Relaxed structures: R-3 ZnPdF6(0001) on R-3 NiTiO3(0001)

2 cells of ZnPdF6(0001) on 2 of NiTiO3(0001), with [11-20] along [2-1-10]; the film is strained by +3.2% and +3.2% in the plane and −2.8% along its normal. The learned potential PET-MAD placed the film on the substrate, for up to three pairs of terminations. DFT then relaxed up to 6 Å on each side of the interface, with the rest of the substrate held and the rest of the film rigid, and the same atoms of each slab alone.

The interface (48 F, 16 Ni, 48 O, 8 Pd, 16 Ti and 8 Zn atoms), relaxed in r2SCAN+rVV10:
144
Lattice="5.0184 0 0 0 8.6921 0 0 0 48" pbc="T T F"
Ni 2.508 1.449 6.848
Ni 5.017 5.795 6.848
O 4.362 1.4 7.202
O 1.625 3.079 7.203
O 4.046 4.214 7.201
O 1.853 5.746 7.202
O 4.134 7.425 7.203
O 1.537 8.56 7.201
Ti 5.017 2.897 8.036
Ti 2.508 7.243 8.036
Ti 0 -0.001 8.54
Ti 2.509 4.346 8.54
O 0.718 1.51 9.408
O 3.458 2.97 9.411
O 0.843 4.214 9.41
O 3.228 5.856 9.408
O 0.949 7.316 9.411
O 3.353 8.56 9.41
Ni 2.509 1.449 10.371
Ni 5.018 5.796 10.371
Ni 5.018 2.898 10.896
Ni 2.509 7.244 10.896
O 1.69 0.142 11.838
O 4.05 1.392 11.838
O 1.788 2.812 11.838
O 4.199 4.488 11.838
O 1.541 5.738 11.838
O 4.297 7.158 11.838
Ti 0 0 12.633
Ti 2.509 4.346 12.633
Ti 2.509 1.449 13.249
Ti 0 5.795 13.249
O 3.477 0.056 14.044
O 0.819 1.306 14.044
O 3.231 2.983 14.044
O 0.968 4.402 14.044
O 3.329 5.652 14.044
O 0.722 7.329 14.044
Ni 0 2.897 14.991
Ni 2.509 7.243 14.991
Ni 0 0 15.444
Ni 2.509 4.346 15.444
O 4.199 1.591 16.391
O 1.541 2.841 16.391
O 4.297 4.26 16.391
O 1.69 5.937 16.391
O 4.05 7.187 16.391
O 1.788 8.606 16.391
Ti 2.509 1.449 17.186
Ti 0 5.795 17.186
Ti 0 2.897 17.802
Ti 2.509 7.243 17.802
O 3.231 0.086 18.597
O 0.968 1.505 18.597
O 3.329 2.755 18.597
O 0.722 4.432 18.597
O 3.477 5.851 18.597
O 0.819 7.101 18.597
Ni 2.504 4.357 19.586
Ni 0.001 8.682 19.579
Ni 2.498 1.435 20.012
Ni 0.005 5.811 20.038
O 4.304 1.391 20.912
O 4.048 4.28 20.95
O 1.676 3.037 20.952
O 1.793 5.707 20.996
O 4.173 7.396 20.956
O 1.543 8.624 20.963
Ti 5.015 2.893 21.717
Ti 2.508 7.258 21.916
Ti 2.502 4.391 22.415
Ti 5.014 8.667 22.361
O 3.312 5.836 23.134
O 0.908 7.286 23.118
O 3.332 8.624 23.101
O 0.732 1.545 23.165
O 3.417 2.906 23.184
O 0.792 4.277 23.191
Ni 2.465 1.35 24.109
Ni 0.01 5.907 24.181
Zn 4.983 2.933 24.49
F 1.588 0.066 25.455
F 4.11 1.382 25.48
F 1.709 2.856 25.476
F 4.146 4.46 25.486
F 1.621 5.732 25.481
F 4.266 7.289 25.46
Pd 2.453 4.392 26.601
Pd 5.017 8.686 26.57
F 3.436 0.034 27.687
F 0.793 1.37 27.677
F 3.237 3.002 27.694
F 0.843 4.403 27.699
F 3.294 5.77 27.708
F 0.77 7.332 27.676
Zn 2.485 1.466 28.784
Zn 4.974 5.824 28.796
F 4.139 1.58 29.911
F 1.544 2.856 29.913
F 4.244 4.327 29.916
F 1.63 5.926 29.911
F 4.053 7.202 29.913
F 1.735 8.672 29.916
Pd 4.981 2.921 31.006
Pd 2.471 7.267 31.006
F 0.699 1.516 32.098
F 3.397 2.982 32.097
F 0.802 4.263 32.1
F 3.208 5.862 32.098
F 0.887 7.328 32.097
F 3.311 8.61 32.1
Zn 4.981 0.021 33.217
Zn 2.472 4.367 33.217
F 1.63 0.131 34.334
F 4.053 1.407 34.336
F 1.735 2.878 34.338
F 4.139 4.477 34.334
F 1.544 5.753 34.336
F 4.244 7.224 34.338
Pd 2.471 1.472 35.429
Pd 4.981 5.818 35.429
F 3.208 0.068 36.521
F 0.887 1.534 36.52
F 3.311 2.815 36.523
F 0.699 4.414 36.521
F 3.397 5.88 36.52
F 0.802 7.161 36.523
Zn 4.967 2.949 37.619
Zn 2.478 7.242 37.593
F 4.062 4.287 38.74
F 1.712 5.812 38.722
F 4.147 7.335 38.706
F 1.603 0 38.848
F 4.133 1.419 38.874
F 1.606 2.929 38.873
Pd 2.467 4.487 39.896
Pd 4.97 8.578 39.911
Zn 2.469 1.526 40.129
F 3.3 5.789 40.888
F 0.693 7.241 40.937
F 3.178 3.096 41.026
F 0.954 4.534 40.966
F 3.401 8.678 40.982
F 0.774 1.194 41.058

The strained slab of R-3 ZnPdF6(0001) alone (48 F, 8 Pd and 8 Zn atoms), relaxed in r2SCAN+rVV10:
64
Lattice="5.0184 0 0 0 8.6921 0 0 0 28.8" pbc="T T F"
F 4.259 1.273 6.599
F 1.656 3.216 6.565
F 4.058 4.425 6.668
F 1.737 5.86 6.72
F 1.476 8.537 6.664
F 4.173 7.248 6.765
Zn 4.974 2.849 7.454
Pd 2.48 4.508 7.724
Pd 4.983 8.583 7.738
F 0.816 1.468 8.741
F 3.318 2.975 8.744
F 0.833 4.387 8.777
F 3.384 0.075 8.896
F 3.293 5.747 8.93
F 0.74 7.275 8.915
Zn 2.486 1.437 9.954
Zn 4.976 5.842 9.996
F 4.141 1.578 11.094
F 1.546 2.854 11.096
F 4.246 4.325 11.099
F 1.632 5.924 11.094
F 4.055 7.2 11.096
F 1.737 8.671 11.099
Pd 4.982 2.919 12.189
Pd 2.473 7.265 12.189
F 0.7 1.514 13.281
F 3.398 2.98 13.28
F 0.804 4.262 13.283
F 3.209 5.861 13.281
F 0.889 7.327 13.28
F 3.313 8.608 13.283
Zn 4.983 0.019 14.4
Zn 2.474 4.365 14.4
F 1.632 0.13 15.517
F 4.055 1.405 15.519
F 1.737 2.876 15.521
F 4.141 4.476 15.517
F 1.546 5.751 15.519
F 4.246 7.222 15.521
Pd 2.473 1.47 16.612
Pd 4.982 5.816 16.612
F 3.209 0.066 17.704
F 0.889 1.532 17.703
F 3.313 2.813 17.706
F 0.7 4.412 17.704
F 3.398 5.878 17.703
F 0.804 7.159 17.706
Zn 4.969 2.947 18.802
Zn 2.48 7.24 18.776
F 4.064 4.285 19.923
F 1.714 5.81 19.905
F 4.149 7.333 19.889
F 1.605 8.691 20.031
F 4.135 1.417 20.057
F 1.607 2.928 20.056
Pd 2.469 4.486 21.079
Pd 4.971 8.576 21.094
Zn 2.47 1.524 21.312
F 0.956 4.532 22.149
F 3.301 5.787 22.071
F 0.694 7.239 22.12
F 0.776 1.192 22.241
F 3.18 3.094 22.209
F 3.403 8.676 22.165
